Relaxed structures from a DFT study of iPrCpH adsorbed on hydroxylated α-Al2O3(0001), with 15.3 bridging OH per nm²

They can include metastable forms and reference structures, such as a clean host or a free molecule. Learned potentials proposed many of the starting structures, and made any amorphous part.

The free adsorbate (C8H12), relaxed in r2SCAN+rVV10:
20
C8H12
C 1.893 1.219 -0.096
C 1.14 -0.038 0.325
C 1.664 -1.259 -0.444
C -0.342 0.105 0.177
C -1.05 1.148 -0.31
C -2.477 0.852 -0.247
C -2.658 -0.372 0.281
C -1.319 -0.962 0.591
H 2.965 1.093 0.065
H 1.563 2.09 0.471
H 1.736 1.425 -1.157
H 1.349 -0.216 1.39
H 1.19 -2.182 -0.109
H 2.742 -1.365 -0.305
H 1.467 -1.146 -1.513
H -0.638 2.074 -0.687
H -3.257 1.525 -0.578
H -3.598 -0.875 0.454
H -1.158 -1.898 0.04
H -1.211 -1.22 1.652

A slab (Al49C8H33O84), relaxed in r2SCAN+rVV10 with the first 35 atoms held:
174
Lattice="12.5758 0 0 -6.2879 10.891 0 0 0 28" pbc="T T F"
Al 0.001 0 5
Al 8.085 1.556 5
Al 3.594 3.112 5
Al -0.897 4.668 5
Al 7.187 6.224 5
Al 2.696 7.78 5
Al -1.796 9.335 5
O 11.002 0.59 5.137
O 1.299 1.069 5.137
O 3.871 1.453 5.137
O 6.511 2.146 5.137
O 9.383 2.625 5.137
O -0.621 3.009 5.137
O 2.019 3.702 5.137
O 4.892 4.181 5.137
O 7.464 4.565 5.137
O -2.472 5.258 5.137
O 0.401 5.737 5.137
O 2.972 6.121 5.137
O 5.612 6.814 5.137
O -4.091 7.293 5.137
O -1.519 7.677 5.137
O 1.121 8.369 5.137
O 3.994 8.848 5.137
O 6.565 9.233 5.137
O -3.37 9.925 5.137
O -0.498 10.404 5.137
O 2.074 10.789 5.137
Al 5.391 1.038 6.002
Al 0.899 2.594 6.002
Al 8.984 4.149 6.002
Al 4.492 5.705 6.002
Al 0.001 7.261 6.002
Al -4.49 8.817 6.002
Al 3.594 10.373 6.002
Al 2.694 0.521 6.281
Al 10.781 2.075 6.281
Al 6.289 3.63 6.281
Al 1.797 5.187 6.281
Al -2.694 6.742 6.28
Al 5.39 8.299 6.281
Al 0.9 9.854 6.28
O 4.275 0.067 7.278
O 6.79 0.559 7.276
O 9.601 0.931 7.279
O -0.217 1.623 7.28
O 2.298 2.117 7.277
O 5.108 2.49 7.278
O 7.87 3.175 7.282
O 10.382 3.672 7.278
O 0.614 4.048 7.278
O 3.378 4.734 7.281
O 5.891 5.226 7.278
O 8.698 5.6 7.28
O -1.116 6.29 7.282
O 1.398 6.783 7.279
O 4.208 7.156 7.28
O 6.97 7.843 7.28
O -3.094 8.338 7.279
O -0.285 8.711 7.279
O 2.48 9.399 7.281
O 4.995 9.893 7.28
O -4.777 10.267 7.279
Al 7.186 6.222 8.147
Al -1.798 9.338 8.144
Al 0.002 0.003 8.158
Al 8.09 1.549 8.15
Al 3.595 3.111 8.154
Al -0.897 4.667 8.153
Al 2.696 7.777 8.152
Al 5.39 1.04 8.608
Al 0.896 2.599 8.613
Al 8.983 4.143 8.611
Al 4.486 5.703 8.612
Al -0.006 7.265 8.613
Al -4.494 8.819 8.608
Al 3.599 10.37 8.614
O 8.366 0.116 9.462
O 11.196 0.467 9.471
O 1.111 0.966 9.459
O 3.874 1.686 9.457
O 6.7 2.027 9.466
O 9.205 2.515 9.467
O -0.622 3.239 9.463
O 2.204 3.599 9.466
O 4.708 4.076 9.469
O 7.461 4.777 9.465
O -2.294 5.147 9.468
O 0.208 5.639 9.468
O 2.969 6.345 9.465
O 5.794 6.693 9.471
O 8.287 7.185 9.469
O -1.535 7.905 9.464
O 1.304 8.258 9.469
O 3.812 8.741 9.471
O 6.572 9.441 9.475
O -3.191 9.824 9.466
O -0.678 10.298 9.455
Al 2.697 0.552 10.388
Al 10.798 2.066 10.387
Al 6.29 3.607 10.387
Al 1.793 5.189 10.389
Al -2.707 6.746 10.377
Al 5.396 8.29 10.393
Al 0.902 9.85 10.393
Al 0.011 0.005 10.739
Al 8.078 1.567 10.721
Al 3.575 3.144 10.731
Al -0.93 4.701 10.727
Al 7.148 6.199 10.715
Al 2.676 7.8 10.723
Al -1.806 9.372 10.703
O 4.089 0.007 11.599
O 6.945 0.441 11.597
H 4.836 0.628 11.613
O 9.618 1.089 11.566
O -0.412 1.538 11.615
O 2.425 2.032 11.576
H 0.353 2.138 11.648
O 5.113 2.64 11.569
O 7.67 3.084 11.631
O -2.042 3.555 11.615
O 0.611 4.232 11.573
O 3.17 4.664 11.632
O 6.034 5.076 11.613
O 8.704 5.781 11.567
O -1.349 6.236 11.617
O 1.549 6.674 11.614
O 4.217 7.32 11.573
O -3.011 8.289 11.595
O -0.288 8.877 11.557
O 2.277 9.319 11.632
O 5.177 9.762 11.623
O -4.732 10.549 11.636
H 8.428 3.693 11.651
H 3.918 5.285 11.652
H -0.603 6.86 11.653
O 6.747 7.7 11.659
H 7.591 8.166 11.686
H 3.024 9.942 11.651
H -4.316 9.691 11.773
H 7.32 0.153 12.432
H 2.662 1.674 12.433
H -1.63 3.259 12.431
H 6.436 4.797 12.439
H 1.95 6.381 12.436
H 9.79 1.334 12.475
H 5.269 2.906 12.475
H 0.786 4.481 12.479
H 8.897 6.009 12.477
H 4.376 7.598 12.474
H -2.708 8.025 12.475
H -0.186 9.071 12.491
H 5.578 9.506 12.457
H 5.556 0.486 13.772
H -3.21 10.154 13.819
H 1.334 9.958 14.119
C 5.743 0.012 14.747
H -1.974 6.371 14.722
C -2.054 7.45 14.732
H -4.207 7.789 14.675
C -3.195 8.17 14.7
C -2.848 9.624 14.713
H 7.794 0.698 14.788
H 0.12 8.033 14.794
C -0.912 8.357 14.772
C -1.347 9.64 14.766
C 0.954 10.65 14.878
H -3.298 10.137 15.572
H 4.22 1.267 15.684
C 5.269 1.001 15.819
H 5.857 1.92 15.772
H 1.188 10.218 15.855
H 5.386 0.573 16.818

A slab (Al49C8H33O84), relaxed in r2SCAN+rVV10 with the first 35 atoms held:
174
Lattice="12.5758 0 0 -6.2879 10.891 0 0 0 28" pbc="T T F"
Al 0.001 0 5
Al 8.085 1.556 5
Al 3.594 3.112 5
Al -0.897 4.668 5
Al 7.187 6.224 5
Al 2.696 7.78 5
Al -1.796 9.335 5
O 11.002 0.59 5.137
O 1.299 1.069 5.137
O 3.871 1.453 5.137
O 6.511 2.146 5.137
O 9.383 2.625 5.137
O -0.621 3.009 5.137
O 2.019 3.702 5.137
O 4.892 4.181 5.137
O 7.464 4.565 5.137
O -2.472 5.258 5.137
O 0.401 5.737 5.137
O 2.972 6.121 5.137
O 5.612 6.814 5.137
O -4.091 7.293 5.137
O -1.519 7.677 5.137
O 1.121 8.369 5.137
O 3.994 8.848 5.137
O 6.565 9.233 5.137
O -3.37 9.925 5.137
O -0.498 10.404 5.137
O 2.074 10.789 5.137
Al 5.391 1.038 6.002
Al 0.899 2.594 6.002
Al 8.984 4.149 6.002
Al 4.492 5.705 6.002
Al 0.001 7.261 6.002
Al -4.49 8.817 6.002
Al 3.594 10.373 6.002
Al 2.696 0.519 6.281
Al 10.78 2.075 6.281
Al 6.289 3.631 6.281
Al 1.797 5.187 6.281
Al -2.694 6.743 6.281
Al 5.391 8.298 6.281
Al 0.899 9.854 6.281
O 4.276 0.066 7.28
O 6.789 0.559 7.278
O 9.598 0.933 7.28
O -0.216 1.621 7.281
O 2.298 2.115 7.279
O 5.107 2.489 7.28
O 7.869 3.176 7.28
O 10.382 3.67 7.278
O 0.615 4.044 7.279
O 3.377 4.733 7.281
O 5.89 5.227 7.277
O 8.7 5.6 7.278
O -1.115 6.289 7.281
O 1.399 6.782 7.278
O 4.207 7.157 7.279
O 6.969 7.845 7.279
O -3.092 8.339 7.277
O -0.283 8.712 7.28
O 2.478 9.401 7.281
O 4.992 9.894 7.279
O -4.775 10.268 7.278
Al -0.898 4.666 8.15
Al 7.188 6.222 8.15
Al 8.086 1.555 8.151
Al 3.595 3.11 8.151
Al 2.696 7.778 8.151
Al -1.796 9.335 8.152
Al -6.285 10.889 8.15
Al 5.388 1.038 8.612
Al 0.897 2.594 8.611
Al 8.979 4.151 8.612
Al 4.489 5.706 8.611
Al -0.005 7.262 8.612
Al -4.492 8.816 8.612
Al 3.591 10.373 8.611
O 8.361 0.121 9.465
O 11.186 0.478 9.469
O 1.112 0.965 9.467
O 3.869 1.676 9.465
O 6.694 2.033 9.47
O 9.197 2.522 9.468
O -0.621 3.232 9.464
O 2.204 3.589 9.469
O 4.705 4.076 9.467
O 7.457 4.785 9.459
O -2.288 5.143 9.47
O 0.217 5.631 9.465
O 2.971 6.344 9.465
O 5.794 6.701 9.468
O 8.296 7.185 9.46
O -1.524 7.899 9.464
O 1.305 8.256 9.469
O 3.807 8.745 9.467
O 6.564 9.457 9.464
O -3.187 9.816 9.465
O -0.685 10.301 9.465
Al 2.697 0.515 10.386
Al 10.78 2.074 10.383
Al 6.289 3.629 10.388
Al 1.8 5.186 10.384
Al -2.699 6.74 10.401
Al 5.392 8.296 10.386
Al 0.899 9.853 10.384
Al 12.553 0.02 10.721
Al 8.062 1.577 10.724
Al 3.572 3.131 10.722
Al -0.917 4.687 10.717
Al 7.164 6.242 10.718
Al 2.673 7.801 10.723
Al -1.82 9.348 10.723
O 6.938 0.443 11.612
O 9.605 1.102 11.569
O -0.42 1.543 11.629
O 2.45 1.997 11.614
H 0.336 2.154 11.644
O 5.113 2.655 11.57
O 7.663 3.098 11.632
O -2.032 3.554 11.623
O 0.625 4.21 11.568
O 3.172 4.653 11.63
O 6.042 5.11 11.614
H 3.928 5.265 11.65
O 8.703 5.767 11.558
O -1.312 6.209 11.618
O 1.554 6.665 11.62
H -0.571 6.838 11.631
O 4.214 7.324 11.57
O 6.764 7.765 11.627
O -2.957 8.226 11.589
H 7.525 8.37 11.644
O -0.271 8.878 11.558
O 2.272 9.322 11.631
O 5.143 9.778 11.613
O -4.77 10.439 11.573
O -2.217 10.872 11.634
H 4.826 0.594 11.652
H 8.411 3.72 11.653
H 3.026 9.937 11.651
H 7.333 0.152 12.437
H 2.857 1.71 12.434
H -1.599 3.228 12.417
H 6.452 4.834 12.437
H 1.977 6.367 12.429
H 5.552 9.487 12.431
H 9.767 1.369 12.473
H 5.279 2.926 12.473
H 0.801 4.474 12.47
H 8.801 5.986 12.489
H 4.379 7.595 12.473
H -2.694 7.973 12.48
H -0.114 9.156 12.459
H -4.613 10.721 12.473
H -1.779 5.25 13.777
H -0.231 7.479 13.816
H -1.429 9.695 14.026
H 8.384 4.459 14.674
C 8.871 5.424 14.725
C -2.222 5.615 14.715
H 0.197 9.734 14.733
C 8.278 6.634 14.778
H 7.213 6.826 14.769
C -2.044 7.105 14.794
C -3.274 7.673 14.82
C -0.702 7.766 14.768
H -3.485 8.734 14.849
C -0.798 9.288 14.822
H -1.727 5.082 15.535
H 0.354 6.168 15.821
H 1.19 7.722 15.827
H -1.218 9.614 15.777
C 0.209 7.247 15.888
H -0.22 7.471 16.868

A slab (Al49C8H33O84), relaxed in r2SCAN+rVV10 with the first 35 atoms held:
174
Lattice="12.5758 0 0 -6.2879 10.891 0 0 0 28" pbc="T T F"
Al 0.001 0 5
Al 8.085 1.556 5
Al 3.594 3.112 5
Al -0.897 4.668 5
Al 7.187 6.224 5
Al 2.696 7.78 5
Al -1.796 9.335 5
O 11.002 0.59 5.137
O 1.299 1.069 5.137
O 3.871 1.453 5.137
O 6.511 2.146 5.137
O 9.383 2.625 5.137
O -0.621 3.009 5.137
O 2.019 3.702 5.137
O 4.892 4.181 5.137
O 7.464 4.565 5.137
O -2.472 5.258 5.137
O 0.401 5.737 5.137
O 2.972 6.121 5.137
O 5.612 6.814 5.137
O -4.091 7.293 5.137
O -1.519 7.677 5.137
O 1.121 8.369 5.137
O 3.994 8.848 5.137
O 6.565 9.233 5.137
O -3.37 9.925 5.137
O -0.498 10.404 5.137
O 2.074 10.789 5.137
Al 5.391 1.038 6.002
Al 0.899 2.594 6.002
Al 8.984 4.149 6.002
Al 4.492 5.705 6.002
Al 0.001 7.261 6.002
Al -4.49 8.817 6.002
Al 3.594 10.373 6.002
Al 2.694 0.521 6.281
Al 10.781 2.075 6.281
Al 6.289 3.631 6.28
Al 1.797 5.187 6.282
Al -2.694 6.742 6.28
Al 5.39 8.299 6.281
Al 0.9 9.854 6.28
O 4.275 0.066 7.279
O 6.791 0.558 7.277
O 9.601 0.931 7.279
O -0.216 1.622 7.279
O 2.297 2.117 7.277
O 5.108 2.489 7.278
O 7.87 3.175 7.281
O 10.381 3.672 7.277
O 0.615 4.047 7.278
O 3.377 4.733 7.282
O 5.89 5.225 7.277
O 8.697 5.601 7.279
O -1.117 6.292 7.282
O 1.398 6.783 7.279
O 4.207 7.155 7.281
O 6.97 7.843 7.28
O -3.094 8.338 7.281
O -0.285 8.712 7.28
O 2.48 9.399 7.282
O 4.995 9.892 7.279
O -4.776 10.267 7.28
Al 8.091 1.551 8.15
Al 7.184 6.221 8.146
Al -1.797 9.338 8.146
Al 0.001 0.003 8.156
Al 3.594 3.11 8.154
Al -0.896 4.667 8.152
Al 2.695 7.776 8.154
Al 5.391 1.041 8.607
Al 0.895 2.599 8.615
Al 8.982 4.144 8.609
Al 4.482 5.703 8.613
Al -0.004 7.263 8.613
Al -4.494 8.82 8.608
Al 3.599 10.369 8.614
O 8.367 0.117 9.464
O 11.193 0.467 9.469
O 1.114 0.964 9.459
O 3.874 1.685 9.454
O 6.701 2.027 9.465
O 9.204 2.516 9.467
O -0.626 3.237 9.459
O 2.201 3.595 9.473
O 4.708 4.075 9.467
O 7.459 4.779 9.46
O -2.295 5.147 9.464
O 0.205 5.638 9.465
O 2.966 6.343 9.468
O 5.793 6.694 9.469
O 8.29 7.188 9.471
O -1.53 7.907 9.471
O 1.303 8.258 9.469
O 3.81 8.739 9.471
O 6.57 9.441 9.471
O -3.189 9.821 9.472
O -0.677 10.299 9.458
Al 2.7 0.552 10.385
Al 10.796 2.066 10.39
Al 6.291 3.61 10.385
Al 1.785 5.185 10.403
Al -2.704 6.743 10.37
Al 5.394 8.29 10.393
Al 0.906 9.85 10.387
Al 0.011 0.003 10.732
Al 8.075 1.568 10.72
Al 3.579 3.146 10.73
Al -0.932 4.694 10.723
Al 7.147 6.203 10.714
Al 2.675 7.794 10.727
Al -1.805 9.377 10.706
O 4.089 0.004 11.607
O 6.946 0.438 11.608
H 4.839 0.622 11.636
O 9.611 1.095 11.577
O -0.413 1.535 11.603
O 2.447 2.029 11.593
O 5.12 2.641 11.561
O 7.671 3.087 11.627
O -2.038 3.552 11.622
H 8.432 3.692 11.643
O 0.601 4.24 11.579
O 3.172 4.663 11.633
O 6.034 5.08 11.61
O 8.706 5.777 11.553
O -1.351 6.236 11.618
O 1.536 6.676 11.604
H -0.59 6.842 11.648
O 4.217 7.319 11.573
O -3 8.287 11.619
O -0.288 8.878 11.572
O 2.274 9.317 11.631
O 5.172 9.765 11.615
O -4.734 10.555 11.628
H 0.334 2.154 11.661
H 3.915 5.291 11.655
O 6.748 7.707 11.653
H 7.583 8.187 11.668
H 3.022 9.938 11.657
H -4.303 9.729 11.866
H 7.343 0.155 12.435
H 2.758 1.635 12.412
H -1.608 3.285 12.442
H 6.425 4.8 12.441
H -2.612 7.989 12.447
H 9.764 1.409 12.469
H 5.293 2.875 12.472
H 0.674 4.544 12.49
H 8.906 5.941 12.473
H 1.867 6.386 12.457
H 4.376 7.585 12.479
H -0.127 9.158 12.473
H 5.546 9.519 12.464
H 1.119 0.887 13.603
H 2.27 3.493 13.766
H 11.34 0.534 14.037
C 0.769 1.104 14.622
C 0.542 2.579 14.705
C 1.657 3.588 14.675
C 0.956 4.908 14.729
C 12.066 0.301 14.818
H -1.616 2.81 14.827
C -0.63 3.255 14.774
C -0.374 4.69 14.785
H -1.143 5.45 14.822
H 1.457 5.867 14.758
H 5.998 10.122 14.765
H 2.813 1.148 15.395
H 2.342 3.461 15.522
H -4.248 10.458 15.468
C 1.866 0.639 15.586
H 11.613 0.499 15.794
H 1.583 0.827 16.625

A slab (Al49C8H33O84), relaxed in r2SCAN+rVV10 with the first 35 atoms held:
174
Lattice="12.5758 0 0 -6.2879 10.891 0 0 0 28" pbc="T T F"
Al 0.001 0 5
Al 8.085 1.556 5
Al 3.594 3.112 5
Al -0.897 4.668 5
Al 7.187 6.224 5
Al 2.696 7.78 5
Al -1.796 9.335 5
O 11.002 0.59 5.137
O 1.299 1.069 5.137
O 3.871 1.453 5.137
O 6.511 2.146 5.137
O 9.383 2.625 5.137
O -0.621 3.009 5.137
O 2.019 3.702 5.137
O 4.892 4.181 5.137
O 7.464 4.565 5.137
O -2.472 5.258 5.137
O 0.401 5.737 5.137
O 2.972 6.121 5.137
O 5.612 6.814 5.137
O -4.091 7.293 5.137
O -1.519 7.677 5.137
O 1.121 8.369 5.137
O 3.994 8.848 5.137
O 6.565 9.233 5.137
O -3.37 9.925 5.137
O -0.498 10.404 5.137
O 2.074 10.789 5.137
Al 5.391 1.038 6.002
Al 0.899 2.594 6.002
Al 8.984 4.149 6.002
Al 4.492 5.705 6.002
Al 0.001 7.261 6.002
Al -4.49 8.817 6.002
Al 3.594 10.373 6.002
Al 2.696 0.519 6.281
Al 10.78 2.075 6.281
Al 6.288 3.631 6.281
Al 1.798 5.187 6.282
Al -2.694 6.743 6.281
Al 5.39 8.298 6.281
Al 0.899 9.854 6.281
O 4.276 0.065 7.281
O 6.789 0.559 7.278
O 9.597 0.933 7.279
O -0.217 1.621 7.281
O 2.297 2.115 7.279
O 5.106 2.489 7.279
O 7.868 3.178 7.28
O 10.382 3.671 7.279
O 0.615 4.045 7.279
O 3.377 4.732 7.281
O 5.89 5.226 7.278
O 8.7 5.6 7.279
O -1.114 6.289 7.281
O 1.399 6.783 7.28
O 4.208 7.156 7.279
O 6.97 7.844 7.279
O -3.092 8.338 7.278
O -0.283 8.712 7.28
O 2.478 9.401 7.281
O 4.991 9.895 7.277
O -4.774 10.268 7.278
Al 8.086 1.555 8.148
Al 3.594 3.109 8.152
Al -0.896 4.666 8.151
Al 7.187 6.223 8.15
Al 2.697 7.778 8.153
Al -1.795 9.334 8.151
Al -6.287 10.889 8.15
Al 5.386 1.037 8.611
Al 0.896 2.592 8.612
Al 8.98 4.152 8.61
Al 4.489 5.706 8.612
Al -0.001 7.262 8.612
Al -4.494 8.819 8.611
Al 3.591 10.372 8.611
O 8.362 0.122 9.467
O 11.18 0.481 9.469
O 1.11 0.963 9.466
O 3.868 1.676 9.463
O 6.694 2.034 9.466
O 9.196 2.523 9.466
O -0.622 3.233 9.466
O 2.202 3.59 9.469
O 4.705 4.076 9.467
O 7.462 4.788 9.463
O -2.288 5.145 9.47
O 0.215 5.632 9.468
O 2.972 6.343 9.467
O 5.795 6.7 9.467
O 8.3 7.188 9.464
O -1.52 7.9 9.465
O 1.305 8.257 9.471
O 3.804 8.741 9.463
O 6.558 9.455 9.453
O -3.185 9.812 9.468
O -0.683 10.299 9.467
Al 2.694 0.516 10.393
Al 10.778 2.073 10.385
Al 6.288 3.631 10.386
Al 1.8 5.185 10.388
Al -2.694 6.742 10.386
Al 5.39 8.297 10.388
Al 0.9 9.852 10.388
Al 12.553 0.013 10.72
Al 8.058 1.576 10.715
Al 3.572 3.131 10.723
Al -0.919 4.69 10.721
Al 7.164 6.245 10.72
Al 2.676 7.8 10.726
Al -1.818 9.355 10.722
O -4.767 10.431 11.55
O 6.938 0.443 11.611
O 9.593 1.119 11.592
O -0.42 1.543 11.625
O 2.446 2 11.604
H 0.336 2.155 11.626
O 5.114 2.653 11.567
O 7.662 3.098 11.628
O -2.038 3.555 11.619
H 8.41 3.719 11.645
O 0.62 4.212 11.575
O 3.171 4.652 11.632
O 6.041 5.111 11.61
O 8.706 5.765 11.568
O -1.32 6.21 11.63
O 1.551 6.665 11.615
H -0.567 6.825 11.649
O 4.214 7.327 11.578
O 6.763 7.763 11.62
O -2.939 8.222 11.616
O -0.276 8.878 11.57
O 2.274 9.322 11.633
O 5.133 9.779 11.586
O -2.216 10.875 11.63
H 4.825 0.6 11.65
H 3.924 5.268 11.655
H 7.505 8.39 11.651
H 3.033 9.93 11.657
H 7.348 0.157 12.431
H 2.83 1.705 12.433
H -1.608 3.269 12.429
H 6.439 4.822 12.434
H 1.961 6.379 12.435
H -2.526 7.927 12.431
H 9.677 1.51 12.462
H 5.28 2.907 12.474
H 0.781 4.499 12.474
H 8.87 6.036 12.471
H 4.393 7.619 12.474
H -0.111 9.146 12.473
H 5.441 9.504 12.457
H -4.646 10.574 12.49
H 11.244 0.562 13.75
H 1.079 1.827 13.797
H 3.15 0.414 14.067
C 11.549 0.075 14.689
H 6.1 7.706 14.744
H 3.883 9.145 14.652
C 4.898 9.515 14.698
C 0.474 0.078 14.776
C 1.283 1.336 14.76
H 3.336 2.014 14.795
C 6.031 8.786 14.75
H -4.364 9.348 14.826
C -5.393 9.682 14.795
C 2.783 1.074 14.86
H 11.073 0.629 15.506
H 3.031 0.608 15.818
H -0.216 2.58 15.752
H 1.424 3.23 15.81
C 0.836 2.31 15.858
H 0.975 1.868 16.847
